Relaxed structures from a DFT study of these cases:
- an O vacancy with added N near the interface of amorphous Al2O3 on amorphous InGaZnO4
- an O vacancy near the interface of amorphous Al2O3 on amorphous InGaZnO4

They can include metastable forms and reference structures, such as a clean host or a free molecule. Learned potentials proposed many of the starting structures, and made any amorphous part.

A periodic cell (Al52Ga20In20NO157Zn20, charge +4, net moment 1 μB), relaxed in r2SCAN:
270
Lattice="11 0 0 0 11 0 0 0 25.6374" pbc="T T T"
In 3.564 6.856 0.02
O 0.391 9.879 0.292
Ga 8.265 3.711 0.352
O 7.614 9.477 0.351
In 2.489 3.816 0.515
Zn 7.048 0.309 0.598
Zn 3.567 0.791 0.576
O 5.631 7.19 0.793
O 1.591 7.57 0.847
In 10.949 6.12 1.044
O 8.949 5.278 1.11
In 9.464 9.05 1.066
Ga 5.746 5.304 1.225
O 6.03 3.317 1.315
O 3.848 5.271 1.278
Zn 10.887 2.868 1.639
O 0.441 0.997 1.726
O 3.098 2.201 1.723
O 8.996 2.6 1.693
N 3.509 9.928 1.72
Zn 1.521 9.224 1.813
O 4.419 9.28 1.99
O 0.893 4.439 2.123
O 6.205 0.363 2.329
O 9.774 7.428 2.517
O 9.038 10.43 2.596
Ga 6.114 2.13 2.676
O 6.418 5.644 3.027
Zn 8.584 5.697 3.006
Ga 10.588 0.224 3.121
O 0.581 9.588 3.434
Ga 2.985 1.953 3.515
Zn 8.984 2.728 3.628
O 1.27 6.749 3.576
Ga 1.447 4.862 3.844
O 4.745 2.577 3.906
Ga 10.833 7.849 3.965
In 7.503 10.746 4.029
O 2.962 0.22 4.133
O 7.306 2.002 4.122
Zn 5.158 4.583 4.133
O 6.019 9.198 4.164
O 9.47 4.454 4.286
O 1.776 3.002 4.371
O 3.339 5.163 4.409
Zn 2.983 7.011 4.444
O 10.313 1.36 4.537
In 6.309 7.244 4.524
Zn 1.643 9.945 5.02
O 8.176 6.791 5.145
In 4.542 10.313 5.123
O 3.146 8.67 5.205
Ga 5.759 2.276 5.577
Zn 0.085 3.045 5.591
O 6.264 4.06 5.68
O 0.954 4.961 5.734
O 10.829 8.111 5.746
O 8.719 10.078 5.657
O 6.182 0.468 5.78
In 8.496 4.813 6.095
O 5.084 6.655 6.105
In 2.803 3.951 6.25
O 4.023 2.127 6.486
In 9.867 0.565 6.582
In 8.866 8.189 6.74
O 0.962 10.677 6.686
O 9.522 2.718 6.834
Zn 0.416 6.478 6.775
O 1.347 2.63 7.149
Zn 2.431 0.992 7.176
In 3.925 7.935 7.2
O 4.286 10.079 7.236
Zn 5.73 5.23 7.431
O 9.608 6.184 7.442
O 1.838 7.577 7.666
O 7.096 8.679 7.828
In 6.572 10.724 7.755
O 3.996 4.381 7.877
O 7.511 4.494 7.918
Ga 0.886 9.215 7.88
O 8.533 0.429 8.238
O 6.093 1.85 8.398
Ga 4.398 2.626 8.459
In 8.105 2.578 8.537
O 10.183 8.866 8.474
In 0.33 3.075 8.909
O 3.32 1.062 8.977
Zn 8.698 5.506 9.1
O 0.035 1.011 9.2
O 5.804 6.1 9.229
O 4.225 8.296 9.232
Ga 3.927 10.178 9.173
O 1.986 9.706 9.32
O 9.54 3.784 9.675
Zn 2.203 7.617 9.749
In 6.364 8.082 9.732
O 5.723 10.438 9.76
Zn 1.647 0.454 10.088
O 1.782 3.895 10.063
Ga 9.994 7.894 10.097
O 8.324 7.038 10.233
In 9.455 0.175 10.281
O 4.573 3.346 10.299
Ga 4.704 5.241 10.393
O 0.467 6.881 10.416
Zn 6.051 1.311 10.505
O 7.954 1.687 10.538
O 3.183 6.336 10.815
Ga 2.962 2.967 11.228
O 9.724 9.347 11.219
O 2.195 1.365 11.633
In 1.232 5.279 11.666
In 9.159 2.926 11.753
O 3.361 9.353 11.795
O 5.883 8.485 11.945
O 5.452 5.913 12.025
Zn 7.547 6.329 12.038
Ga 4.218 7.501 11.971
O 10.139 0.956 12.184
O 5.193 1.226 12.207
O 0.032 3.536 12.325
O 8.183 4.609 12.441
Zn 4.945 10.337 12.401
O 2.869 4.151 12.597
Ga 0.843 1.268 12.879
Ga 9.78 8.978 13.039
O 8.279 7.816 13.211
Ga 2.24 9.11 13.276
O 0.497 8.265 13.371
Zn 4.385 4.868 13.456
O 3.219 7.364 13.479
O 0.465 5.579 13.617
Ga 5.982 1.985 13.654
O 7.869 2.145 13.668
Ga 6.661 8.475 13.778
O 1.445 10.754 13.792
O 5.914 3.789 13.963
Al 10.986 3.951 14.124
Al 7.726 4.09 14.069
O 6.197 10.223 14.061
O 0.517 2.208 14.415
O 9.489 10.046 14.503
Al 0.572 6.972 14.606
In 9.338 1.147 14.867
O 9.345 3.785 14.9
O 7.412 5.626 15.017
O 2.998 9.242 15.09
O 5.675 7.641 15.208
O 4.085 5.694 15.307
Al 3.564 7.516 15.299
O 5.319 1.482 15.352
Al 1.812 10.465 15.544
O 10.143 7.281 15.573
O 2.987 3.356 15.738
O 1.91 6.745 15.686
Al 6.152 10.959 15.676
Al 5.776 5.739 15.824
O 0.621 4.214 15.949
Al 2.397 5.02 16.024
Al 8.589 6.531 16.041
Al 9.762 9.031 15.971
Al 1.309 2.476 16.105
O 7.808 0.334 16.22
O 2.162 0.967 16.302
O 8.121 8.31 16.29
Al 4.537 2.777 16.373
O 0.375 9.72 16.365
O 10.424 1.878 16.643
Al 9.719 3.597 16.726
O 5.681 4.137 16.748
O 5.464 9.788 16.795
Al 6.454 8.255 16.892
O 8.876 5.189 17.199
O 8.005 2.86 17.261
O 3.88 7.669 17.257
O 6.61 6.43 17.35
Al 7.2 4.375 17.629
Al 7.875 1.2 17.762
O 2.426 5.196 17.794
Al 4.107 9.312 17.816
O 2.671 10.191 17.797
O 4.219 1.976 17.903
O 1.476 2.598 18.049
Al 0.908 9.626 18.089
Al 2.566 1.062 18.153
Al 2.642 6.861 18.284
O 10.262 3.559 18.531
O 1.307 7.966 18.532
O 6.418 0.632 18.587
Al 10.785 1.8 18.648
O 10.135 9.134 18.617
Al 1.128 4.3 18.69
O 6.692 8.55 18.666
O 0.784 0.248 18.849
O 9.191 0.814 18.861
O 0.108 5.757 18.993
Al 7.167 6.838 19.12
Al 9.412 5.083 19.235
O 7.385 4.795 19.341
O 8.9 6.864 19.291
Al 10.646 7.472 19.269
Al 5.033 1.602 19.464
O 4.563 9.367 19.639
Al 6.324 10.118 19.587
Al 9.325 10.259 19.71
O 3.317 0.943 19.898
O 3.423 6.694 19.875
O 1.917 4.212 20.346
O 5.933 6.488 20.364
O 0.371 1.96 20.465
O 5.897 2.873 20.486
O 7.805 9.93 20.535
Al 0.828 0.239 20.735
Al 4.735 7.775 20.67
O 5.57 0.378 20.843
Al 6.107 4.704 20.802
O 1.971 9.841 20.855
Al 3.689 10.5 20.91
O 9.662 4.774 20.976
O 0 7.549 21.009
Al 2.891 5.508 21.072
O 10.271 10.462 21.136
Al 1.272 3.012 21.477
Al 1.57 8.212 21.739
Al 6.567 1.709 21.797
O 4.341 4.677 21.753
Al 10.96 5.843 21.795
O 3.465 8.236 21.869
O 5.881 8.648 22.003
O 1.723 6.313 22.123
Al 7.407 9.569 22.219
O 8.205 2.434 22.271
Al 8.786 4.288 22.437
O 7.081 4.951 22.362
O 2.658 2.433 22.515
O 0.902 0.49 22.577
O 0.407 4.008 22.613
O 3.864 10.888 22.777
Al 4.097 3.359 22.923
Al 10.475 10.265 22.891
O 6.988 0.172 23
O 8.931 9.093 23.048
O 5.54 2.342 23.149
O 9.711 5.967 23.127
O 0.642 8.896 23.225
Al 2.423 0.811 23.269
Al 4.407 8.342 23.336
Al 5.367 0.034 23.777
Al 6.449 5.847 23.77
Al 9.188 7.485 23.804
Al 8.701 1.768 23.853
O 4.887 6.667 23.862
O 9.317 3.565 24.247
O 9.954 0.536 24.274
Al 0.106 3.941 24.298
O 7.498 7.19 24.317
O 2.894 8.387 24.491
O 5.404 9.359 24.473
O 4.033 3.502 24.711
Al 1.084 8.477 24.882
O 2.164 0.541 24.968
Al 5.736 2.781 25.048
O 6.58 4.619 25.092
O 7.501 2.022 25.166
O 1.074 5.155 25.151
O 10.264 7.681 25.231
O 5.226 0.955 25.307
O 0.613 2.6 25.359
Al 6.514 8.279 25.354
Al 0.45 0.735 25.525

A periodic cell (Al52Ga20In20NO157Zn20, charge +2, net moment 1 μB), relaxed in r2SCAN:
270
Lattice="11 0 0 0 11 0 0 0 25.6374" pbc="T T T"
Ga 8.281 3.683 0.321
O 7.547 9.429 0.266
O 0.271 9.876 0.255
In 2.542 3.769 0.533
Zn 6.986 0.244 0.625
O 5.672 7.102 0.716
In 3.49 7.161 0.712
Zn 3.674 0.398 0.812
O 1.388 7.616 0.994
In 9.391 9.038 1.041
Ga 5.739 5.238 1.133
O 8.933 5.264 1.096
In 10.911 6.081 1.087
O 5.983 3.259 1.262
O 3.851 5.242 1.378
O 3.112 2.068 1.725
O 9.042 2.614 1.673
Zn 10.94 2.864 1.653
O 0.423 0.966 1.751
Zn 1.397 9.454 1.837
N 3.256 9.788 1.941
O 0.919 4.44 2.163
O 6.09 0.343 2.344
O 3.909 8.636 2.317
O 9.622 7.46 2.52
O 8.912 10.506 2.512
Ga 6.011 2.119 2.652
O 6.398 5.641 2.975
Zn 8.506 5.718 2.97
Ga 10.456 0.273 3.119
Ga 2.927 1.979 3.524
O 0.384 9.645 3.499
Zn 8.928 2.797 3.59
O 1.131 6.808 3.555
Zn 2.978 7.346 3.839
O 4.692 2.647 3.886
Ga 1.479 4.982 3.872
Ga 10.692 7.893 3.957
In 7.446 10.783 4.034
O 7.257 2.038 4.064
Zn 5.051 4.654 4.076
O 9.42 4.503 4.28
O 6.048 9.206 4.258
O 1.828 3.142 4.39
O 3.321 5.444 4.381
O 10.258 1.445 4.524
In 6.254 7.225 4.494
O 2.812 0.464 4.603
Zn 1.514 9.925 5.049
In 4.482 10.302 5.011
O 8.138 6.855 5.143
O 3.051 8.701 5.168
Ga 5.748 2.363 5.521
Zn 0.105 3.097 5.558
O 6.249 4.153 5.609
O 8.69 10.154 5.648
O 6.102 0.537 5.743
O 10.748 8.149 5.745
O 0.926 5.028 5.76
In 8.447 4.891 6.072
O 5.157 6.729 6.182
In 2.803 4.107 6.273
O 4.082 2.327 6.5
In 9.855 0.619 6.591
In 8.814 8.25 6.733
O 0.879 10.717 6.718
Zn 0.359 6.545 6.765
Zn 2.511 1.045 6.907
O 9.599 2.769 6.905
O 1.393 2.674 7.103
In 3.8 7.954 7.075
O 4.249 10.113 7.161
Zn 5.717 5.299 7.444
O 9.548 6.237 7.453
O 1.755 7.639 7.679
In 6.516 10.772 7.702
O 7.096 8.752 7.848
O 3.969 4.503 7.942
O 7.476 4.493 7.887
Ga 0.835 9.288 7.925
O 8.481 0.473 8.223
Ga 4.361 2.687 8.438
O 6.058 1.879 8.454
In 8.079 2.596 8.547
O 10.134 8.928 8.513
In 0.263 3.124 8.795
O 3.283 1.098 8.855
Zn 8.623 5.538 9.092
O 4.176 8.3 9.124
Ga 3.882 10.202 9.066
O 10.968 1.073 9.202
O 5.864 6.101 9.293
O 1.969 9.761 9.339
O 9.494 3.824 9.67
Zn 2.217 7.667 9.739
In 6.3 8.125 9.695
O 5.655 10.44 9.731
Zn 1.647 0.581 9.967
O 1.701 3.915 10.028
Ga 9.966 7.922 10.107
O 8.303 7.07 10.242
In 9.441 0.188 10.297
O 4.519 3.362 10.296
Ga 4.68 5.254 10.382
O 0.465 6.946 10.432
Zn 6.018 1.319 10.477
O 7.942 1.685 10.562
O 3.175 6.36 10.802
Ga 2.887 3.011 11.194
O 9.711 9.368 11.252
O 2.188 1.376 11.593
In 1.2 5.321 11.642
In 9.16 2.953 11.731
O 3.366 9.313 11.814
O 5.886 8.472 11.945
O 5.425 5.898 12.044
Zn 7.514 6.333 12.009
Ga 4.214 7.482 11.994
O 10.145 0.981 12.229
O 5.214 1.204 12.204
O 10.994 3.617 12.298
O 8.147 4.611 12.436
Zn 4.954 10.319 12.364
O 2.839 4.181 12.575
Ga 0.878 1.232 12.881
Ga 9.781 8.965 13.062
O 8.285 7.8 13.226
Ga 2.253 9.095 13.292
O 0.505 8.27 13.402
Zn 4.366 4.846 13.463
O 3.219 7.334 13.505
O 0.512 5.599 13.637
Ga 5.983 1.974 13.653
O 7.864 2.147 13.685
Ga 6.668 8.465 13.785
O 1.484 10.749 13.816
O 5.907 3.778 13.976
Al 0.022 3.967 14.1
Al 7.733 4.081 14.068
O 6.218 10.216 14.059
O 0.654 2.28 14.357
O 9.502 10.036 14.528
Al 0.601 6.978 14.639
In 9.329 1.138 14.863
O 9.379 3.776 14.878
O 7.435 5.607 15.03
O 3.048 9.235 15.084
O 5.701 7.627 15.219
O 4.109 5.689 15.328
Al 3.6 7.511 15.316
O 5.336 1.464 15.356
O 10.163 7.273 15.599
Al 1.877 10.457 15.575
O 1.939 6.756 15.723
Al 6.173 10.939 15.679
O 3.031 3.368 15.753
Al 5.803 5.731 15.837
O 0.653 4.226 15.963
Al 2.428 5.027 16.046
Al 9.789 9.026 16.002
Al 1.352 2.485 16.07
Al 8.602 6.524 16.059
O 7.822 0.321 16.234
O 2.212 0.984 16.287
O 8.147 8.304 16.316
Al 4.572 2.764 16.382
O 0.416 9.708 16.356
O 10.49 1.878 16.572
Al 9.765 3.581 16.705
O 5.716 4.123 16.759
O 5.498 9.767 16.796
Al 6.489 8.249 16.938
O 8.906 5.162 17.19
O 8.041 2.82 17.255
O 3.923 7.668 17.272
O 6.652 6.419 17.357
Al 7.245 4.337 17.627
O 2.697 10.18 17.723
Al 7.874 1.162 17.798
O 2.479 5.196 17.817
Al 4.147 9.318 17.836
O 4.268 1.945 17.906
O 1.519 2.592 18.044
Al 2.607 1.055 18.14
Al 0.951 9.608 18.075
Al 2.69 6.866 18.305
O 10.307 3.54 18.51
O 1.345 7.96 18.536
O 6.45 0.548 18.646
Al 10.855 1.8 18.646
O 10.172 9.121 18.588
Al 1.158 4.299 18.681
O 6.722 8.512 18.718
O 0.838 0.226 18.843
O 9.282 0.84 18.8
O 0.126 5.753 18.937
Al 9.447 5.062 19.224
Al 7.193 6.8 19.151
O 7.444 4.759 19.334
O 8.931 6.845 19.312
Al 10.679 7.458 19.269
Al 5.083 1.536 19.467
O 4.532 9.364 19.621
Al 9.454 10.318 19.679
Al 6.354 9.995 19.781
O 3.318 0.915 19.892
O 3.439 6.726 19.911
O 5.928 6.401 20.346
O 1.915 4.226 20.356
O 0.442 1.94 20.463
O 5.954 2.823 20.465
O 7.959 10.165 20.518
Al 0.95 0.225 20.739
Al 4.818 7.781 20.684
Al 6.135 4.64 20.793
O 5.546 0.369 20.884
O 2.041 9.784 20.859
Al 3.738 10.493 20.946
O 9.74 4.722 20.953
O 0.064 7.504 21.004
Al 2.943 5.492 21.069
O 10.409 10.42 21.115
Al 1.317 2.998 21.497
O 6.152 8.777 21.491
O 4.368 4.609 21.701
Al 1.626 8.188 21.747
Al 6.578 1.674 21.82
Al 0.026 5.801 21.804
O 3.59 8.238 21.952
O 1.794 6.302 22.14
Al 7.553 9.615 22.142
O 8.245 2.364 22.263
O 7.155 4.876 22.317
Al 8.849 4.219 22.406
O 0.998 0.477 22.581
O 2.686 2.449 22.561
O 0.437 3.989 22.631
O 3.864 10.912 22.78
Al 10.575 10.258 22.885
O 6.981 0.114 23.019
Al 4.132 3.372 22.956
O 9.017 9.077 23.006
O 9.751 5.935 23.094
O 5.596 2.39 23.151
O 0.719 8.866 23.252
Al 2.475 0.831 23.366
Al 4.165 7.993 23.559
Al 6.52 5.752 23.728
O 4.967 6.48 23.737
Al 9.218 7.455 23.753
Al 5.351 10.855 23.761
Al 8.717 1.719 23.86
O 9.999 0.524 24.224
O 9.34 3.521 24.233
O 7.535 7.141 24.23
Al 0.129 3.903 24.322
O 5.353 9.145 24.298
O 4.069 3.459 24.743
O 2.804 8.134 24.662
Al 5.734 2.658 25.036
Al 0.995 8.396 24.953
O 2.22 0.484 25.053
O 6.658 4.559 25.08
O 7.517 1.952 25.178
O 1.044 5.107 25.207
O 10.226 7.643 25.213
O 5.212 0.819 25.268
Al 6.509 8.182 25.253
O 0.641 2.554 25.363
Al 0.49 0.708 25.54

A periodic cell (Al52Ga20In20NO157Zn20, charge +3), relaxed in r2SCAN:
270
Lattice="11 0 0 0 11 0 0 0 25.6374" pbc="T T T"
In 3.572 6.93 0.145
O 7.62 9.48 0.344
O 0.369 9.886 0.284
Ga 8.257 3.697 0.356
In 2.513 3.793 0.511
Zn 7.011 0.294 0.605
Zn 3.632 0.604 0.712
O 5.674 7.157 0.799
O 1.551 7.564 0.86
In 10.957 6.114 1.042
O 8.962 5.263 1.1
In 9.473 9.062 1.067
Ga 5.755 5.287 1.213
O 6.06 3.316 1.312
O 3.858 5.266 1.305
Zn 10.892 2.87 1.635
O 0.459 1.003 1.746
O 3.14 2.182 1.705
O 9.002 2.596 1.7
N 3.423 9.898 1.698
Zn 1.58 9.288 1.811
O 4.288 9.108 2.038
O 0.898 4.434 2.126
O 6.203 0.369 2.354
O 9.735 7.429 2.515
O 9.035 10.45 2.597
Ga 6.114 2.136 2.679
O 6.436 5.633 3.024
Zn 8.586 5.696 2.985
Ga 10.591 0.231 3.13
O 0.546 9.587 3.437
Ga 2.983 1.97 3.493
Zn 8.992 2.74 3.626
O 1.232 6.747 3.557
Ga 1.447 4.877 3.846
O 4.748 2.598 3.903
Ga 10.807 7.864 3.947
In 7.521 10.764 4.04
O 7.31 2.023 4.133
Zn 5.146 4.598 4.121
Zn 2.999 7.077 4.245
O 6.083 9.203 4.223
O 2.916 0.321 4.308
O 9.468 4.466 4.291
O 1.8 3.039 4.367
O 3.342 5.219 4.399
O 10.313 1.377 4.549
In 6.307 7.233 4.501
Zn 1.623 9.937 5.012
In 4.551 10.311 5.045
O 3.147 8.672 5.145
O 8.173 6.811 5.158
Ga 5.775 2.304 5.56
Zn 0.124 3.031 5.58
O 6.273 4.093 5.67
O 0.955 4.967 5.746
O 10.812 8.114 5.734
O 8.727 10.115 5.683
O 6.166 0.488 5.778
In 8.496 4.847 6.089
O 5.119 6.678 6.122
In 2.821 3.998 6.253
O 4.072 2.202 6.502
In 9.9 0.576 6.614
In 8.861 8.21 6.73
O 0.961 10.678 6.69
Zn 0.407 6.495 6.756
O 9.608 2.733 6.907
Zn 2.517 0.975 7.077
O 1.404 2.613 7.125
In 3.884 7.954 7.125
O 4.209 10.117 7.18
Zn 5.736 5.258 7.431
O 9.605 6.203 7.454
O 1.82 7.596 7.657
In 6.574 10.74 7.73
O 7.101 8.701 7.825
O 3.995 4.431 7.904
O 7.516 4.492 7.907
Ga 0.882 9.236 7.89
O 8.522 0.447 8.243
O 6.089 1.86 8.436
In 8.102 2.586 8.55
Ga 4.394 2.653 8.453
O 10.177 8.889 8.48
In 0.298 3.082 8.826
O 3.322 1.074 8.951
Zn 8.685 5.514 9.1
Ga 3.916 10.183 9.119
O 0.015 1.02 9.188
O 4.218 8.295 9.164
O 5.844 6.093 9.256
O 1.987 9.719 9.329
O 9.533 3.796 9.684
Zn 2.217 7.626 9.73
In 6.345 8.095 9.707
O 5.708 10.426 9.73
Zn 1.654 0.501 10.038
O 1.729 3.894 10.041
Ga 9.991 7.902 10.089
O 8.322 7.049 10.234
In 9.454 0.178 10.284
O 4.546 3.356 10.301
Ga 4.699 5.246 10.384
O 0.471 6.902 10.416
Zn 6.042 1.302 10.487
O 7.952 1.683 10.553
O 3.185 6.344 10.802
Ga 2.92 2.986 11.202
O 9.72 9.35 11.222
O 2.191 1.369 11.62
In 1.204 5.284 11.648
In 9.162 2.933 11.744
O 3.361 9.334 11.803
O 5.88 8.479 11.941
O 5.44 5.906 12.034
Zn 7.534 6.327 12.02
Ga 4.214 7.491 11.978
O 10.135 0.955 12.198
O 5.206 1.209 12.2
O 0.028 3.536 12.328
O 8.175 4.609 12.44
Zn 4.942 10.326 12.387
O 2.844 4.162 12.582
Ga 0.848 1.261 12.874
Ga 9.775 8.971 13.037
O 8.275 7.807 13.212
Ga 2.237 9.102 13.278
Zn 4.369 4.854 13.449
O 0.493 8.264 13.379
O 3.212 7.35 13.485
Ga 5.98 1.976 13.649
O 0.451 5.58 13.613
O 7.863 2.144 13.674
Ga 6.657 8.467 13.774
O 1.45 10.751 13.795
O 5.905 3.781 13.96
Al 10.988 3.948 14.123
Al 7.722 4.083 14.065
O 6.197 10.215 14.063
O 0.526 2.206 14.411
O 9.489 10.041 14.501
Al 0.569 6.966 14.608
In 9.341 1.143 14.856
O 9.345 3.779 14.898
O 7.41 5.616 15.017
O 2.994 9.231 15.093
O 5.673 7.633 15.207
O 4.082 5.684 15.31
Al 3.561 7.506 15.302
O 5.319 1.474 15.351
Al 1.812 10.457 15.549
O 10.14 7.275 15.576
O 2.989 3.349 15.74
O 1.907 6.736 15.687
Al 6.154 10.951 15.677
Al 5.775 5.73 15.822
O 0.624 4.21 15.946
Al 2.397 5.013 16.028
Al 8.584 6.525 16.043
Al 9.76 9.026 15.968
Al 1.308 2.47 16.105
O 7.812 0.327 16.218
O 2.161 0.96 16.305
O 8.119 8.305 16.289
Al 4.538 2.767 16.375
O 0.37 9.716 16.37
O 10.425 1.873 16.638
Al 9.717 3.588 16.725
O 5.682 4.128 16.748
O 5.46 9.781 16.793
Al 6.452 8.249 16.892
O 8.875 5.179 17.194
O 8.006 2.85 17.26
O 6.611 6.424 17.346
O 3.88 7.662 17.258
Al 7.202 4.365 17.631
Al 7.879 1.189 17.763
O 2.426 5.191 17.797
Al 4.109 9.304 17.825
O 2.67 10.181 17.793
O 4.22 1.966 17.905
O 1.477 2.594 18.049
Al 0.906 9.621 18.097
Al 2.563 1.053 18.159
Al 2.643 6.856 18.29
O 10.261 3.551 18.53
O 1.303 7.956 18.523
O 6.421 0.621 18.584
O 10.139 9.133 18.633
Al 10.79 1.796 18.657
Al 1.129 4.294 18.696
O 6.692 8.544 18.666
O 0.791 0.246 18.851
O 9.197 0.81 18.863
O 0.105 5.749 18.993
Al 7.166 6.831 19.12
Al 9.41 5.075 19.241
O 7.39 4.788 19.34
O 8.9 6.858 19.286
Al 10.646 7.466 19.274
Al 5.034 1.593 19.469
O 4.563 9.36 19.642
Al 6.324 10.111 19.595
Al 9.332 10.261 19.727
O 3.313 0.934 19.9
O 3.421 6.697 19.88
O 1.921 4.207 20.348
O 5.927 6.477 20.352
O 0.382 1.958 20.468
O 5.899 2.866 20.481
O 7.809 9.929 20.539
Al 0.844 0.236 20.748
Al 4.742 7.773 20.687
O 5.567 0.372 20.837
Al 6.104 4.697 20.808
O 1.972 9.826 20.846
Al 3.688 10.494 20.925
O 9.659 4.766 20.98
O 10.998 7.543 21.011
Al 2.89 5.507 21.073
O 10.281 10.472 21.148
Al 1.28 3.007 21.488
O 4.343 4.679 21.743
Al 6.563 1.7 21.81
Al 10.958 5.837 21.804
Al 1.568 8.208 21.752
O 3.466 8.233 21.882
O 5.888 8.63 21.991
O 1.721 6.308 22.12
Al 7.403 9.559 22.225
O 8.204 2.424 22.273
Al 8.782 4.287 22.446
O 7.079 4.952 22.362
O 2.667 2.445 22.528
O 0.935 0.486 22.58
O 0.407 4.008 22.614
O 3.865 10.894 22.777
Al 4.103 3.376 22.934
Al 10.485 10.271 22.906
O 6.962 0.158 22.996
O 8.933 9.093 23.044
O 5.549 2.369 23.142
O 9.704 5.969 23.123
O 0.644 8.892 23.233
Al 2.441 0.826 23.309
Al 4.381 8.297 23.369
Al 5.355 0.002 23.797
Al 6.443 5.844 23.781
Al 9.183 7.486 23.806
Al 8.716 1.772 23.859
O 4.877 6.644 23.888
O 9.32 3.564 24.238
O 9.966 0.539 24.258
Al 0.111 3.928 24.303
O 7.494 7.192 24.311
O 2.881 8.363 24.505
O 5.396 9.331 24.475
O 4.054 3.524 24.712
Al 1.072 8.468 24.901
O 2.204 0.565 25.004
Al 5.736 2.762 25.038
O 6.597 4.606 25.086
O 7.511 2.013 25.166
O 1.077 5.13 25.156
O 10.253 7.678 25.23
O 5.228 0.956 25.299
O 0.603 2.586 25.36
Al 6.519 8.273 25.37
Al 0.488 0.729 25.543
